Relaxed structures from a DFT study of N on O's site next to interstitial F in SiO2 (P3221)

They can include metastable forms and reference structures, such as a clean host or a free molecule. Learned potentials proposed many of the starting structures, and made any amorphous part.

A periodic cell (FNO95Si48, charge +1, net moment 1 μB), relaxed in r2SCAN:
145
Lattice="-12.2978 4.2601 0 -2.4596 -12.7802 0 7.3787 4.2601 10.8319" pbc="T T T"
Si -6.086 -10.519 0.011
Si -8.506 -6.256 0.008
Si -3.618 -6.253 0.007
Si -10.988 -1.998 0.012
Si -6.065 -2.017 0
Si -8.48 2.187 0.047
Si -13.409 -6.074 0.171
O -4.585 -10.303 0.583
O -7.049 -6.012 0.645
O -2.144 -6.022 0.62
O -9.529 -1.756 0.649
O -4.603 -1.789 0.638
O -12.027 2.542 0.586
O -11.912 -5.956 0.669
O -7.043 2.409 0.711
O -9.574 1.752 1.139
O -2.131 -10.908 1.248
O -9.495 -6.785 1.18
O -4.6 -6.744 1.192
O -11.99 -2.516 1.172
O -7.068 -2.507 1.168
O -2.154 -2.537 1.179
O -4.56 1.786 1.241
Si -3.654 -10.743 1.823
Si -6.065 -6.514 1.827
Si -1.158 -6.53 1.795
Si -8.524 -2.259 1.812
Si -3.614 -2.274 1.819
Si -11.042 2.006 1.763
Si -10.927 -6.529 1.854
Si -6.024 1.971 1.888
O -11.538 -7.906 2.417
O -1.685 -7.943 2.391
O 0.71 -3.635 2.386
O -1.667 0.632 2.433
O -6.597 -7.898 2.46
O -9.05 -3.641 2.459
O -4.148 -3.639 2.488
O -6.513 0.583 2.541
O 1.34 -1.138 2.927
O -3.626 -9.614 2.969
O -10.879 -5.431 3.024
O -6.016 -5.404 3
O -1.112 -5.431 2.978
O -8.457 -1.135 2.969
O -3.537 -1.134 2.963
O -6.007 3.125 3.017
Si -7.526 -8.501 3.639
Si -2.629 -8.501 3.587
Si -0.183 -4.257 3.583
Si -9.967 -4.246 3.641
Si -5.095 -4.25 3.645
Si -2.607 0.013 3.602
Si -10.024 4.258 3.586
Si -7.531 -0.007 3.651
O -3.518 -7.308 4.196
O -1.116 -3.113 4.234
O -8.474 1.164 4.233
O -3.54 1.163 4.237
O 1.328 1.151 4.196
O -8.46 -7.348 4.275
O -10.937 -3.114 4.251
O -6.046 -3.111 4.281
O 0.782 -4.854 4.733
O -1.713 -9.137 4.752
O -4.176 -4.852 4.834
O -9.029 -4.838 4.816
O -1.659 -0.595 4.76
O -9.1 3.65 4.761
O -4.128 3.666 4.804
O -6.67 -0.631 4.869
Si -8.537 -6.238 5.448
Si -3.611 -6.249 5.406
Si 1.293 -6.232 5.393
Si -1.141 -1.985 5.39
Si -8.548 2.276 5.404
Si -3.618 2.265 5.42
Si 1.279 2.253 5.379
Si -6.124 -2.02 5.467
O 0.321 -1.776 6.029
O -9.537 -1.729 6.022
O -7.086 2.537 6.036
O 2.753 2.472 5.992
O -7.079 -6.014 6.111
O -2.17 -5.999 6.078
O -4.657 -1.771 6.098
O -2.165 2.491 6.074
O -4.608 -6.837 6.541
O 0.303 -6.718 6.574
O -7.108 -2.55 6.647
O -2.147 -2.46 6.566
O 2.773 -2.502 6.584
O -4.636 1.741 6.563
O 0.3 1.744 6.558
O -7.092 6.047 6.604
Si -6.054 -6.604 7.201
Si -1.155 -6.511 7.228
Si -8.6 -2.27 7.214
Si 1.304 -2.275 7.212
Si -3.591 -2.217 7.213
Si -6.096 1.999 7.194
Si -1.149 1.984 7.222
Si 3.717 1.986 7.193
O 3.098 -7.892 7.841
O 0.78 -3.663 7.849
O -6.655 0.613 7.811
O 3.21 0.594 7.828
O -1.662 -7.908 7.852
O -4.074 -3.627 7.872
O -1.667 0.599 7.869
O -4.14 4.821 7.86
O -5.88 -5.499 8.398
O -1.104 -5.404 8.408
O 3.791 -5.42 8.394
O 1.35 -1.166 8.387
O -3.55 -1.144 8.413
O -6.02 3.078 8.395
O -1.065 3.098 8.389
O 3.702 3.11 8.357
Si 2.179 -8.54 9.011
Si -4.864 -4.43 8.98
Si -0.15 -4.26 9.029
Si -7.574 0.01 8.983
Si -2.598 0.006 9.046
Si 2.292 -0.015 9.012
Si -5.087 4.226 9.032
Si -0.121 4.239 9.02
F -7.242 -3.454 9.455
O -6.024 5.383 9.648
O 1.278 -7.391 9.69
O -1.079 -3.102 9.663
O 3.814 -3.141 9.696
O -3.544 1.148 9.673
O 1.361 1.129 9.662
O -1.061 5.386 9.669
N -5.968 -3.216 9.809
O -6.555 -0.619 10.108
O -3.993 -4.896 10.222
O 0.775 -4.873 10.206
O -1.681 -0.614 10.221
O 3.242 -0.624 10.172
O -4.15 3.641 10.209
O 0.807 3.636 10.195
O 5.578 3.588 10.159
Si 6.175 2.237 10.812

A periodic cell (FNO95Si48), relaxed in r2SCAN:
145
Lattice="-12.2978 4.2601 0 -2.4596 -12.7802 0 7.3787 4.2601 10.8319" pbc="T T T"
Si -6.09 -10.511 0.006
Si -8.539 -6.256 0.004
Si -3.687 -6.279 0.008
Si -13.45 -6.225 0.001
Si -10.974 -2.002 0.018
Si -6.109 -1.985 0.007
Si -8.546 2.276 0.002
O -2.217 -6.015 0.628
O -4.619 -1.756 0.582
O -7.084 2.501 0.642
O -4.634 -10.266 0.651
O -11.994 -5.992 0.653
O -7.087 -6.027 0.665
O -9.525 -1.832 0.694
O -11.998 2.567 0.695
O -12.035 -2.504 1.125
O -2.164 -2.522 1.098
O -2.158 -10.99 1.158
O -9.545 -6.776 1.157
O -4.639 -6.807 1.207
O -7.049 -2.481 1.224
O -4.632 1.746 1.165
O -9.545 1.768 1.166
Si -3.62 -2.266 1.746
Si -3.618 -10.773 1.8
Si -10.998 -6.527 1.808
Si -6.095 -6.533 1.839
Si -1.194 -6.526 1.771
Si -10.995 2.006 1.83
Si -6.093 1.982 1.808
Si -8.518 -2.305 1.86
O -11.533 -7.914 2.432
O -1.7 -7.918 2.411
O -4.164 -3.64 2.387
O 0.766 -3.648 2.436
O -6.636 0.601 2.442
O -1.656 0.602 2.414
O -6.638 -7.903 2.49
O -9.004 -3.7 2.505
O -1.106 -5.418 2.945
O -3.536 -1.155 2.918
O -3.562 -9.674 2.986
O -10.914 -5.43 2.992
O -6.011 -5.404 2.995
O -8.487 -1.182 3.019
O 1.384 -1.166 3.021
O -6.026 3.087 2.985
Si -7.564 -8.548 3.644
Si -2.616 -8.519 3.598
Si -0.168 -4.28 3.595
Si -5.062 -4.242 3.586
Si -7.56 -0.011 3.621
Si -2.598 -0.018 3.57
Si -9.979 4.259 3.626
Si -9.974 -4.3 3.653
O -3.536 -7.359 4.237
O -5.989 -3.099 4.247
O -1.115 -3.143 4.235
O -8.532 1.121 4.237
O -3.53 1.135 4.204
O -8.514 -7.427 4.305
O -10.909 -3.138 4.265
O 1.388 1.148 4.265
O -4.076 -4.833 4.725
O -1.673 -0.632 4.743
O -1.668 -9.125 4.76
O -9.072 -4.925 4.839
O 0.767 -4.9 4.759
O -6.606 -0.6 4.789
O -4.161 3.609 4.802
O -9.024 3.651 4.781
Si 1.313 -6.267 5.417
Si -3.564 -6.214 5.377
Si -6.073 -1.988 5.418
Si -1.156 -2.015 5.391
Si -8.54 2.244 5.401
Si -3.592 2.223 5.393
Si 1.319 2.281 5.416
Si -8.562 -6.316 5.478
O -2.099 -6.004 6.015
O 0.316 -1.797 6.009
O -7.04 2.407 5.968
O -2.138 2.479 6.036
O -7.09 -6.098 6.099
O -9.525 -1.744 6.05
O -4.615 -1.74 6.062
O 2.777 2.53 6.057
O 0.329 -6.764 6.6
O -4.56 -6.668 6.559
O -7.073 -2.505 6.578
O -2.149 -2.484 6.575
O 2.776 -2.469 6.604
O -4.567 1.66 6.562
O 0.323 1.786 6.588
O -7.105 5.973 6.646
Si -6.045 1.913 7.138
Si -6.009 -6.498 7.227
Si -1.141 -6.513 7.215
Si -8.536 -2.269 7.218
Si 1.293 -2.265 7.208
Si -3.605 -2.238 7.221
Si -1.142 2.007 7.219
Si 3.726 2 7.256
O 3.222 -7.917 7.837
O -6.653 0.599 7.843
O -1.688 -7.888 7.857
O 0.789 -3.656 7.853
O -4.116 -3.621 7.87
O -1.647 0.62 7.867
O 3.116 0.656 7.896
O -3.908 4.872 7.921
N -5.906 3.164 8.297
O -6 -5.36 8.374
O -1.095 -5.394 8.38
O 3.82 -5.439 8.408
O -3.537 -1.12 8.385
O 1.281 -1.139 8.365
O -1.104 3.137 8.373
O 3.812 3.12 8.417
F 5.042 -0.928 8.764
Si 2.299 -8.507 9.025
Si -0.156 -4.251 9.023
Si -5.062 -4.227 9.031
Si -7.568 -0.004 9.034
Si -2.595 0.018 9.029
Si 2.193 0 9.048
Si -0.171 4.281 9.022
Si -4.904 4.329 9.059
O -3.527 1.18 9.648
O -5.867 5.477 9.642
O 1.368 -7.355 9.661
O 3.757 -3.159 9.692
O -5.998 -3.078 9.663
O -1.086 -3.094 9.651
O 1.253 1.146 9.683
O -1.107 5.432 9.655
O -4.144 -4.852 10.205
O 0.758 -4.866 10.206
O 3.061 -0.653 10.248
O -6.596 -0.583 10.19
O -1.683 -0.604 10.211
O 0.74 3.661 10.205
O 5.708 3.678 10.191
O -4.034 3.694 10.26
Si 6.253 2.302 10.827

A periodic cell (FNO95Si48, charge -1, net moment 1 μB), relaxed in r2SCAN:
145
Lattice="-12.2978 4.2601 0 -2.4596 -12.7802 0 7.3787 4.2601 10.8319" pbc="T T T"
Si -1.125 -1.986 0.007
Si -8.548 2.236 0.045
Si -10.982 -1.983 0.054
O -2.153 -6.072 0.538
O -4.625 -1.85 0.538
O -4.605 -10.256 0.636
O -11.998 -6.011 0.627
O -7.073 2.483 0.643
O -7.083 -6.029 0.673
O -9.52 -1.747 0.691
O -11.975 2.484 0.682
O -9.543 -6.855 1.04
O -4.604 1.775 1.137
O -2.156 -11.001 1.161
O -4.605 -6.772 1.153
O -7.067 -2.517 1.194
O -2.153 -2.468 1.154
O -11.998 -2.434 1.226
O -9.524 1.754 1.236
Si -10.969 -6.586 1.739
Si -3.637 -2.257 1.745
Si -3.613 -10.76 1.806
Si -6.056 -6.531 1.81
Si -1.199 -6.444 1.783
Si -6.055 1.997 1.8
Si -8.513 -2.246 1.854
Si -10.989 1.993 1.873
O -11.526 -7.953 2.382
O -4.109 -3.632 2.444
O -6.573 0.617 2.448
O -6.568 -7.908 2.476
O -1.677 -7.818 2.484
O -9.044 -3.625 2.494
O 0.797 -3.647 2.52
O -1.698 0.648 2.456
O -1.262 -5.216 2.826
O -3.649 -1.07 2.84
O -10.816 -5.508 2.927
O -3.528 -9.632 2.958
O -5.967 -5.41 2.972
O -8.434 -1.12 3.009
O 1.367 -1.127 3.01
O -5.978 3.113 2.962
Si -7.513 -8.532 3.629
Si -2.6 -8.493 3.622
Si -9.952 -4.344 3.617
Si -5.035 -4.26 3.606
Si -0.225 -4.249 3.624
Si -7.488 0.028 3.647
Si -2.713 0.03 3.558
Si -9.952 4.258 3.621
O -5.977 -3.119 4.24
O -3.643 1.196 4.181
O 1.444 1.183 4.243
O -8.473 -7.406 4.263
O -3.562 -7.379 4.28
O -10.975 -3.325 4.305
O -1.057 -3.066 4.328
O -8.362 1.178 4.34
O 0.53 -5.203 4.657
O -8.949 3.679 4.741
O -1.664 -9.124 4.776
O -8.993 -4.919 4.781
O -4.108 -4.868 4.784
O -6.527 -0.615 4.775
O -1.898 -0.625 4.766
O -4.129 3.661 4.817
Si 1.231 -6.411 5.405
Si -8.525 -6.306 5.444
Si -3.589 -6.25 5.433
Si -6.061 -2.014 5.413
Si -3.601 2.254 5.405
Si 1.335 2.277 5.423
F 1.515 -3.122 5.463
Si -1.168 -1.897 5.456
Si -8.398 2.343 5.477
O -9.595 -1.815 5.991
O -2.102 2.448 5.966
O -6.859 2.577 5.96
O -7.059 -6.079 6.074
O -2.123 -6.031 6.058
O -4.629 -1.789 6.106
N 0.306 -1.367 6.094
O 2.786 2.541 6.074
O -7.113 -2.528 6.522
O 0.306 -6.888 6.641
O -4.58 -6.738 6.614
O -2.153 -2.468 6.623
O -4.511 1.745 6.642
O 0.333 1.792 6.597
O -7.078 5.996 6.608
O 3.108 -2.182 6.853
Si 1.439 -2.316 6.993
Si -6.048 -6.538 7.243
Si -1.143 -6.529 7.248
Si -8.572 -2.272 7.157
Si -6.003 2.019 7.21
Si -1.15 1.993 7.193
Si 3.753 1.988 7.247
Si -3.605 -2.257 7.264
O -9.062 -3.65 7.837
O 0.916 -3.688 7.778
O -6.596 0.647 7.823
O -1.73 -7.875 7.909
O -4.111 -3.649 7.911
O -1.699 0.632 7.862
O 3.174 0.631 7.866
O -4.081 4.855 7.893
O 3.827 -5.396 8.298
O -1.151 3.135 8.34
O -6.008 -5.407 8.395
O -1.028 -5.377 8.365
O 1.359 -1.278 8.372
O -3.567 -1.128 8.425
O -5.962 3.111 8.404
O 3.853 3.099 8.419
Si -0.042 -4.22 8.936
Si 2.33 -8.522 9.026
Si 2.234 -0.099 8.975
Si -7.543 0.002 8.966
Si -2.609 0.014 9.047
Si -0.205 4.239 9.038
Si -5.066 -4.276 9.051
Si -5.037 4.258 9.051
O 3.792 -3.169 9.647
O -0.991 -3.073 9.57
O 1.4 -7.374 9.667
O -6.016 -3.139 9.679
O 1.275 1.033 9.654
O -3.535 1.149 9.729
O -5.971 5.416 9.672
O -1.136 5.359 9.729
O -6.603 -0.635 10.126
O -4.154 -4.908 10.222
O 0.821 -4.852 10.162
O -1.659 -0.609 10.196
O 3.22 -0.637 10.159
O 0.733 3.561 10.162
O -4.111 3.659 10.23
O 5.754 3.662 10.181
Si 1.321 -6.234 10.81
Si -6.079 -1.993 10.815
Si -1.12 -2.017 10.774
Si 3.741 -2.024 10.778
Si 1.266 2.173 10.79

A periodic cell (FNO95Si48, charge +1, net moment 1 μB), relaxed in HSEsol:
145
Lattice="-12.3311 4.2716 0 -2.4662 -12.8149 0 7.3987 4.2716 10.8366" pbc="T T T"
Si -6.11 -10.566 0.013
Si -8.534 -6.29 0.009
Si -3.633 -6.289 0.005
Si -11.022 -2.017 0.015
Si -6.087 -2.037 -0.001
Si -8.514 2.177 0.051
Si -13.454 -6.107 0.165
O -4.628 -10.34 0.609
O -2.18 -6.045 0.644
O -12.087 2.541 0.606
O -11.971 -5.998 0.68
O -7.097 -6.037 0.67
O -9.586 -1.766 0.68
O -4.645 -1.8 0.663
O -7.102 2.405 0.747
O -12.052 -2.515 1.148
O -7.117 -2.503 1.142
O -9.634 1.754 1.111
O -2.166 -10.926 1.221
O -9.548 -6.797 1.159
O -4.641 -6.755 1.167
O -2.189 -2.532 1.155
O -4.607 1.801 1.219
Si -3.67 -10.755 1.826
Si -6.086 -6.516 1.827
Si -1.168 -6.535 1.794
Si -3.629 -2.261 1.819
Si -8.551 -2.247 1.814
Si -11.08 2.024 1.761
Si -10.961 -6.533 1.852
Si -6.05 1.994 1.894
O -1.678 -7.937 2.411
O 0.715 -3.611 2.411
O -11.554 -7.894 2.45
O -6.602 -7.884 2.49
O -9.058 -3.613 2.491
O -4.144 -3.61 2.519
O -1.655 0.668 2.463
O -6.513 0.622 2.581
O -3.615 -9.612 2.946
O -8.45 -1.107 2.943
O -3.522 -1.106 2.933
O 1.37 -1.115 2.895
O -10.887 -5.412 2.989
O -6.005 -5.389 2.972
O -1.093 -5.425 2.955
O -6.002 3.165 2.994
Si -7.529 -8.52 3.642
Si -2.618 -8.522 3.585
Si -9.977 -4.254 3.641
Si -5.09 -4.256 3.645
Si -0.17 -4.269 3.584
Si -2.594 0.016 3.603
Si -10.035 4.27 3.587
Si -7.532 -0.004 3.658
O -3.498 -7.346 4.219
O 1.35 1.13 4.219
O -8.457 -7.389 4.305
O -10.942 -3.142 4.279
O -6.04 -3.141 4.305
O -1.1 -3.15 4.261
O -8.476 1.145 4.263
O -3.523 1.145 4.264
O -1.707 -9.193 4.725
O 0.795 -4.897 4.707
O -1.654 -0.631 4.735
O -9.122 3.628 4.74
O -9.049 -4.883 4.793
O -4.179 -4.892 4.812
O -4.13 3.646 4.782
O -6.683 -0.664 4.854
Si -3.632 -6.278 5.408
Si 1.287 -6.26 5.394
Si -1.158 -2.009 5.392
Si 1.272 2.245 5.378
Si -8.584 2.269 5.409
Si -3.639 2.257 5.422
Si -8.571 -6.267 5.452
Si -6.154 -2.043 5.472
O 2.724 2.469 6.019
O -7.136 -6.032 6.145
O -2.217 -6.02 6.115
O -4.711 -1.791 6.136
O 0.282 -1.793 6.06
O -9.599 -1.734 6.055
O -7.142 2.54 6.067
O -2.21 2.491 6.111
O -4.661 -6.852 6.509
O 0.265 -6.725 6.546
O -2.195 -2.462 6.539
O -4.688 1.751 6.533
O 0.263 1.758 6.53
O -7.166 -2.56 6.62
O 2.744 -2.502 6.563
O -7.146 6.07 6.58
Si -6.081 -6.606 7.203
Si -1.169 -6.513 7.231
Si -8.634 -2.265 7.219
Si 1.295 -2.269 7.216
Si -3.613 -2.208 7.22
Si -6.124 2.018 7.195
Si -1.161 2.006 7.226
Si 3.716 2.003 7.196
O -6.668 0.645 7.837
O -1.654 -7.899 7.881
O 3.11 -7.885 7.868
O -4.073 -3.596 7.923
O 0.791 -3.644 7.879
O -1.654 0.635 7.903
O 3.225 0.624 7.854
O -4.142 4.868 7.89
O 3.733 3.138 8.339
O -5.867 -5.489 8.373
O -1.086 -5.396 8.387
O 3.833 -5.423 8.381
O -3.535 -1.112 8.386
O 1.371 -1.146 8.365
O -6.009 3.107 8.373
O -1.043 3.134 8.366
Si 2.202 -8.568 9.015
Si -4.86 -4.441 8.988
Si -0.133 -4.275 9.034
Si -7.573 0.005 8.99
Si 2.314 -0.019 9.015
Si -5.083 4.235 9.037
Si -0.101 4.251 9.024
Si -2.584 0.007 9.051
F -7.232 -3.482 9.449
O 1.306 -7.444 9.726
O 3.852 -3.185 9.731
O -1.057 -3.14 9.696
O -3.525 1.127 9.707
O 1.392 1.104 9.695
O -6.018 5.368 9.681
O -1.037 5.378 9.698
N -5.994 -3.253 9.821
O -6.553 -0.655 10.083
O 3.263 -0.667 10.143
O 5.615 3.565 10.129
O -4.002 -4.942 10.214
O 0.789 -4.924 10.183
O -1.675 -0.652 10.2
O -4.148 3.618 10.188
O 0.824 3.613 10.17
Si 6.187 2.228 10.814

A periodic cell (FNO95Si48), relaxed in HSEsol:
145
Lattice="-12.3311 4.2716 0 -2.4662 -12.8149 0 7.3987 4.2716 10.8366" pbc="T T T"
Si -6.116 -10.55 0.008
Si -13.5 -6.261 0.001
Si -8.571 -6.283 -0.001
Si -3.709 -6.313 0.011
Si -11.017 -2.022 0.013
Si -6.135 -2.005 0.002
Si -1.137 -1.971 -0.001
Si -8.582 2.266 0.001
O -4.666 -1.766 0.607
O -4.682 -10.297 0.683
O -12.066 -6.02 0.68
O -7.142 -6.045 0.689
O -2.265 -6.041 0.666
O -9.593 -1.849 0.722
O -7.142 2.498 0.67
O -12.07 2.576 0.732
O -2.203 -11.018 1.132
O -9.607 -6.784 1.123
O -12.108 -2.501 1.088
O -2.205 -2.517 1.071
O -9.611 1.778 1.136
O -4.681 1.763 1.139
O -4.693 -6.833 1.176
O -7.106 -2.483 1.191
Si -3.64 -2.255 1.746
Si -3.64 -10.788 1.804
Si -11.037 -6.53 1.806
Si -6.125 -6.537 1.835
Si -1.208 -6.532 1.774
Si -11.035 2.027 1.834
Si -6.121 2.002 1.809
Si -8.553 -2.298 1.857
O -1.687 -7.912 2.44
O -4.165 -3.617 2.412
O -1.66 0.639 2.447
O -11.549 -7.905 2.458
O -6.659 -7.889 2.514
O -9.017 -3.679 2.531
O 0.775 -3.627 2.463
O -6.641 0.631 2.467
O -1.085 -5.412 2.922
O -3.527 -1.132 2.893
O -3.545 -9.677 2.964
O -10.92 -5.42 2.963
O -6.002 -5.396 2.964
O -8.488 -1.161 2.99
O 1.418 -1.148 3.002
O -6.024 3.119 2.962
Si -7.571 -8.572 3.645
Si -2.6 -8.546 3.602
Si -5.057 -4.256 3.585
Si -0.152 -4.295 3.596
Si -7.563 -0.013 3.62
Si -2.593 -0.02 3.576
Si -9.981 4.269 3.629
Si -9.983 -4.314 3.652
O -3.524 1.103 4.248
O -8.517 -7.479 4.34
O -3.516 -7.406 4.266
O -10.915 -3.175 4.293
O -1.096 -3.183 4.266
O -5.98 -3.135 4.273
O -8.529 1.1 4.259
O 1.423 1.125 4.295
O -1.657 -9.186 4.738
O -4.076 -4.883 4.696
O 0.782 -4.948 4.731
O -1.667 -0.673 4.715
O -9.086 -4.974 4.811
O -6.614 -0.636 4.763
O -9.029 3.63 4.757
O -4.155 3.587 4.767
Si 1.309 -6.3 5.417
Si -3.582 -6.248 5.379
Si -6.097 -2.011 5.418
Si -1.168 -2.04 5.393
Si -8.565 2.234 5.4
Si -3.606 2.22 5.399
Si 1.319 2.268 5.421
Si -8.591 -6.347 5.48
O -2.14 -6.024 6.046
O 0.283 -1.812 6.038
O -7.084 2.402 5.996
O -7.139 -6.118 6.125
O -9.582 -1.756 6.074
O -4.662 -1.754 6.09
O -2.168 2.481 6.056
O 2.754 2.524 6.093
O -4.609 -6.683 6.531
O 0.298 -6.775 6.575
O -7.126 -2.507 6.552
O -2.19 -2.487 6.55
O 2.754 -2.47 6.575
O -4.603 1.702 6.56
O 0.295 1.792 6.565
O -7.149 6.004 6.63
Si -6.037 -6.504 7.226
Si -1.15 -6.514 7.218
Si -8.567 -2.258 7.217
Si 1.293 -2.256 7.208
Si -3.625 -2.232 7.223
Si -6.067 1.946 7.153
Si -1.15 2.027 7.218
Si 3.735 2.021 7.267
O -1.681 -7.873 7.888
O 3.241 -7.9 7.868
O -4.121 -3.599 7.9
O 0.809 -3.63 7.884
O -6.645 0.64 7.881
O -1.646 0.658 7.892
O 3.159 0.685 7.938
O -3.922 4.914 7.936
O 1.316 -1.111 8.335
N -5.942 3.214 8.29
O -1.083 3.173 8.345
O -5.994 -5.355 8.35
O -1.07 -5.38 8.357
O 3.857 -5.419 8.376
O -3.524 -1.098 8.358
O 3.846 3.157 8.398
F 5.091 -0.929 8.809
Si 2.323 -8.525 9.032
Si -0.136 -4.259 9.026
Si -5.062 -4.241 9.034
Si -7.566 0 9.037
Si -2.588 0.02 9.028
Si -0.155 4.294 9.023
Si 2.223 0.001 9.053
Si -4.908 4.342 9.06
O 1.395 -7.395 9.694
O 3.799 -3.183 9.715
O -5.996 -3.116 9.693
O -1.064 -3.122 9.676
O 1.284 1.128 9.705
O -3.52 1.156 9.674
O -1.09 5.421 9.683
O -5.854 5.476 9.679
O -4.148 -4.899 10.182
O 0.771 -4.907 10.185
O 3.074 -0.687 10.234
O -6.608 -0.621 10.172
O -1.678 -0.633 10.184
O 0.75 3.639 10.181
O -4.035 3.671 10.229
O 5.736 3.663 10.172

A periodic cell (FNO95Si48, charge -1, net moment 1 μB), relaxed in HSEsol:
145
Lattice="-12.3311 4.2716 0 -2.4662 -12.8149 0 7.3987 4.2716 10.8366" pbc="T T T"
Si -8.578 2.227 0.041
Si -11.027 -2 0.055
O -2.207 -6.102 0.57
O -4.679 -1.866 0.566
O -4.667 -10.288 0.671
O -12.073 -6.021 0.659
O -7.151 -6.048 0.712
O -9.59 -1.756 0.724
O -12.045 2.497 0.7
O -7.127 2.48 0.676
O -9.616 -6.859 1.011
O -2.206 -11.015 1.123
O -4.668 -6.794 1.116
O -2.194 -2.466 1.113
O -4.658 1.761 1.119
O -7.132 -2.514 1.168
O -12.072 -2.441 1.194
O -9.59 1.766 1.2
Si -11.018 -6.584 1.74
Si -3.655 -2.248 1.74
Si -3.637 -10.771 1.805
Si -6.088 -6.533 1.813
Si -1.217 -6.452 1.784
Si -6.086 2.009 1.807
Si -8.555 -2.236 1.859
Si -11.033 2.016 1.863
O -11.555 -7.942 2.401
O -6.582 -7.889 2.515
O -1.673 -7.809 2.517
O -9.071 -3.598 2.531
O -4.101 -3.606 2.47
O 0.794 -3.622 2.525
O -6.597 0.652 2.488
O -1.689 0.683 2.48
O -1.243 -5.212 2.802
O -3.631 -1.045 2.805
O -3.516 -9.633 2.932
O -10.827 -5.498 2.905
O -5.953 -5.394 2.941
O -5.967 3.142 2.938
O -8.442 -1.101 2.991
O 1.392 -1.113 2.984
Si -7.519 -8.559 3.637
Si -2.591 -8.521 3.626
Si -9.964 -4.36 3.626
Si -5.023 -4.269 3.605
Si -0.204 -4.27 3.613
Si -2.696 0.024 3.554
Si -9.962 4.263 3.617
Si -7.505 0.023 3.661
O -3.625 1.161 4.213
O -8.482 -7.468 4.306
O -3.547 -7.429 4.313
O -5.96 -3.152 4.269
O 1.473 1.154 4.271
O -10.983 -3.38 4.36
O -1.039 -3.126 4.361
O -8.381 1.142 4.388
O 0.582 -5.253 4.584
O -8.996 -4.976 4.75
O -1.875 -0.676 4.722
O -8.961 3.647 4.706
O -1.66 -9.19 4.751
O -4.1 -4.915 4.754
O -6.54 -0.653 4.756
O -4.127 3.63 4.794
Si 1.239 -6.436 5.401
Si -3.601 -6.28 5.434
Si -6.081 -2.036 5.418
Si -1.172 -1.934 5.449
Si -3.611 2.239 5.407
Si 1.333 2.261 5.424
Si -8.556 -6.345 5.452
F 1.503 -3.197 5.539
Si -8.424 2.337 5.482
O -9.636 -1.825 6.003
O -2.128 2.443 5.986
O -6.893 2.578 5.968
O -7.11 -6.111 6.107
O -2.154 -6.051 6.081
O -4.672 -1.797 6.139
N 0.299 -1.415 6.088
O 2.762 2.539 6.1
O -7.159 -2.537 6.498
O 0.285 -6.861 6.623
O -4.618 -6.741 6.591
O -2.186 -2.46 6.6
O -4.543 1.755 6.628
O 0.309 1.788 6.572
O -7.13 6.024 6.592
O 3.101 -2.161 6.845
Si 1.444 -2.324 7.008
Si -6.066 -6.537 7.247
Si -8.598 -2.262 7.152
Si -6.02 2.045 7.207
Si -1.152 2.014 7.193
Si -1.148 -6.515 7.253
Si -3.617 -2.242 7.268
Si 3.753 2.01 7.254
O -6.608 0.693 7.847
O -1.706 -7.85 7.946
O 3.246 -7.89 7.861
O 0.948 -3.661 7.852
O -4.103 -3.62 7.943
O -1.692 0.676 7.896
O 3.19 0.667 7.902
O -4.064 4.905 7.93
O 3.864 -5.381 8.263
O -1.019 -5.348 8.34
O 1.367 -1.244 8.34
O -1.118 3.182 8.301
O -5.998 -5.386 8.367
O -3.549 -1.099 8.403
O 3.881 3.138 8.396
O -5.95 3.155 8.372
Si 2.348 -8.537 9.026
Si -0.034 -4.225 8.959
Si 2.249 -0.098 8.975
Si -7.549 0.007 8.96
Si -0.178 4.257 9.036
Si -5.057 -4.282 9.053
Si -2.6 0.023 9.053
Si -5.029 4.276 9.053
O -0.98 -3.094 9.606
O 1.422 -7.413 9.698
O -6.002 -3.169 9.711
O 3.82 -3.203 9.668
O 1.294 1.01 9.685
O -5.96 5.417 9.691
O -3.524 1.137 9.754
O -1.11 5.348 9.755
O -6.612 -0.666 10.092
O 3.228 -0.674 10.136
O 0.744 3.537 10.135
O -4.15 -4.954 10.196
O 0.801 -4.905 10.168
O -1.658 -0.629 10.181
O -4.119 3.641 10.214
O 5.778 3.648 10.153
Si 1.302 -6.272 10.825
Si -6.108 -2.006 10.815
Si -1.142 -2.026 10.785
Si 3.73 -2.049 10.778
Si 1.253 2.162 10.795
Si 6.261 2.274 10.834
